Relaxed structures: Sr4MoAlO8

One point defect at a time was put into Sr4MoAlO8: O vacancy (next to 1 Al); Sr vacancy (site 1 of 2); Mo interstitial. The perfect cell has 28 atoms. Its lattice was held, and the atoms relaxed.

A neutral O vacancy (next to 1 Al) in Sr4MoAlO8 (Cmmm), 28-atom cell, spin-polarized, relaxed in r2SCAN (doubtful: the result may have an error that comes from the set-up or the analysis):
27
Lattice="2.703 -6.3242 0 5.406 0 5.46 -5.406 0 5.46" pbc="T T T"
O 1.421 -6.291 1.287
Mo -0.012 -6.296 2.737
O -0.008 -4.258 2.723
O 2.703 -2.067 2.675
Sr 0.006 -1.839 2.759
Sr 2.682 -4.513 2.868
O 1.382 -6.31 4.138
O 1.313 -0.036 4.133
O -1.429 -6.147 4.186
Sr 0.132 -4.457 5.46
Sr 5.279 -4.537 5.46
O 2.717 -4.328 5.46
O 5.52 -2.097 5.46
O -0.047 -2.016 5.46
Sr 2.679 -1.844 5.46
Sr -2.668 -1.679 5.46
Al 5.409 -0.301 5.46
Al 0.001 -0.062 5.46
O -1.429 -6.147 6.734
O 1.382 -6.31 6.782
O 1.313 -0.036 6.787
Sr 2.682 -4.513 8.052
Mo -0.012 -6.296 8.183
O -0.008 -4.258 8.197
O 2.703 -2.067 8.245
Sr 0.006 -1.839 8.161
O 1.421 -6.291 9.633

A neutral O vacancy (next to 1 Al) in Sr4MoAlO8 (Cmmm), 28-atom cell, spin-polarized, relaxed in PBEsol (doubtful: the result may have an error that comes from the set-up or the analysis):
27
Lattice="2.712 -6.2484 0 5.4241 0 5.43 -5.4241 0 5.43" pbc="T T T"
O 1.423 -6.185 1.292
Mo -0.002 -6.223 2.713
O 0 -4.219 2.711
O 2.713 -2.02 2.69
Sr -0.002 -1.808 2.738
Sr 2.711 -4.46 2.832
O 1.381 -6.24 4.106
O -1.419 -6.15 4.143
O 1.321 -0.019 4.102
Sr 5.313 -4.465 5.43
Sr 0.112 -4.411 5.43
O 2.713 -4.278 5.43
O 5.467 -2.074 5.43
O -0.031 -1.986 5.43
Sr 2.685 -1.818 5.43
Sr -2.68 -1.683 5.43
Al 5.423 -0.271 5.43
Al 0 -0.041 5.43
O -1.419 -6.15 6.717
O 1.381 -6.24 6.754
O 1.321 -0.019 6.758
Sr 2.711 -4.46 8.028
Mo -0.002 -6.223 8.147
O 0 -4.219 8.149
Sr -0.002 -1.808 8.122
O 2.713 -2.02 8.17
O 1.423 -6.185 9.568

A neutral Sr vacancy (site 1 of 2) in Sr4MoAlO8 (Cmmm), 28-atom cell, spin-polarized, relaxed in r2SCAN:
27
Lattice="2.703 -6.3242 0 5.406 0 5.46 -5.406 0 5.46" pbc="T T T"
O 1.337 -6.311 1.402
O 1.341 -0.068 1.403
Sr 2.703 -4.457 2.645
O -0.002 -4.334 2.789
Sr -0.005 -1.852 2.765
Mo -2.703 -0.058 2.792
O 2.696 -1.954 2.864
O 1.366 -6.319 4.059
O 4.071 -6.241 4.061
Al 2.718 -6.299 5.46
O -2.651 -4.555 5.46
Sr -0.073 -4.367 5.46
O 2.651 -4.393 5.46
Sr 5.492 -4.393 5.46
O 0.17 -1.867 5.46
Sr 2.698 -1.89 5.46
O 5.229 -1.944 5.46
Al 5.403 -0.09 5.46
O 1.366 -6.319 6.861
O 4.071 -6.241 6.859
O -0.002 -4.334 8.131
O 2.696 -1.954 8.056
Mo -2.703 -0.058 8.128
Sr -0.005 -1.852 8.155
Sr 2.703 -4.457 8.275
O 1.337 -6.311 9.518
O 1.341 -0.068 9.517

A neutral Sr vacancy (site 1 of 2) in Sr4MoAlO8 (Cmmm), 28-atom cell, spin-polarized, relaxed in PBEsol:
27
Lattice="2.712 -6.2484 0 5.4241 0 5.43 -5.4241 0 5.43" pbc="T T T"
O 1.341 -6.229 1.392
O 1.345 -0.073 1.392
Sr 2.713 -4.408 2.63
O -0.002 -4.27 2.778
Sr -0.004 -1.823 2.751
Mo -2.712 -0.054 2.775
O 2.705 -1.947 2.856
O 4.086 -6.16 4.041
O -1.34 -0.002 4.039
Al 2.728 -6.223 5.43
O -2.654 -4.477 5.43
Sr -0.073 -4.318 5.43
O 2.653 -4.325 5.43
Sr 5.511 -4.345 5.43
O 0.182 -1.863 5.43
Sr 2.707 -1.869 5.43
O 5.235 -1.941 5.43
Al 5.419 -0.087 5.43
O 4.086 -6.16 6.819
O -1.34 -0.002 6.821
O 2.705 -1.947 8.004
O -0.002 -4.27 8.082
Sr -0.004 -1.823 8.109
Mo -2.712 -0.054 8.085
Sr 2.713 -4.408 8.23
O 1.341 -6.229 9.468
O 1.345 -0.073 9.468

A neutral Mo interstitial in Sr4MoAlO8 (Cmmm), 28-atom cell, spin-polarized, relaxed in r2SCAN:
29
Lattice="2.703 -6.3242 0 5.406 0 5.46 -5.406 0 5.46" pbc="T T T"
O 1.28 -0.046 1.281
O -0.052 -4.167 2.54
Sr 2.639 -4.432 2.585
O 2.633 -2.007 2.665
Sr 0.073 -1.645 3.119
O 1.366 -6.088 4.117
O 3.897 -6.058 4.121
O 4.032 -0.071 4.079
Sr 2.11 -1.708 5.103
O 5.516 -2.082 5.24
Sr 5.565 -4.597 5.348
Sr -0.159 -4.525 5.438
O -0.182 -2.161 5.432
Sr -2.693 -1.846 5.434
Al 2.65 -5.915 5.483
O -2.786 -4.445 5.487
O 2.791 -4.08 5.663
Mo 4.03 -2.511 6.585
O 1.383 -6.243 6.716
O 4.11 -0.356 6.741
O 1.283 -0.015 6.719
Mo -0.048 -6.254 8.109
Mo 5.377 -6.297 8.144
O -0.028 -4.28 8.126
Sr -0.057 -1.819 8.071
O 2.718 -2.128 8.247
Sr 2.624 -4.574 8.298
O 3.991 -6.305 9.524
Al -0.003 -0.082 10.846

A neutral Mo interstitial in Sr4MoAlO8 (Cmmm), 28-atom cell, spin-polarized, relaxed in PBEsol:
29
Lattice="2.712 -6.2484 0 5.4241 0 5.43 -5.4241 0 5.43" pbc="T T T"
O 1.276 -0.027 1.279
O -0.073 -4.124 2.521
Sr 2.66 -4.392 2.559
O 2.633 -2.007 2.631
Sr 0.089 -1.618 3.059
O 1.368 -5.988 4.096
O 3.928 -5.975 4.078
O 4.048 -0.086 4.06
Sr 2.128 -1.7 5.043
Sr 5.587 -4.557 5.314
O 5.523 -2.082 5.252
Sr -0.167 -4.447 5.421
O -0.178 -2.046 5.383
Sr -2.715 -1.815 5.405
Al 2.655 -5.92 5.453
O -2.8 -4.362 5.452
O 2.813 -4.04 5.671
Mo 4.02 -2.508 6.544
O 1.37 -6.174 6.702
O 4.125 -0.371 6.7
O 1.293 -0.036 6.689
Sr -0.062 -1.79 8.048
Mo -0.044 -6.183 8.064
Mo 5.397 -6.215 8.098
O -0.018 -4.189 8.065
O 2.767 -2.089 8.21
Sr 2.622 -4.525 8.258
O 4.003 -6.24 9.483
Al -0.005 -0.073 10.791
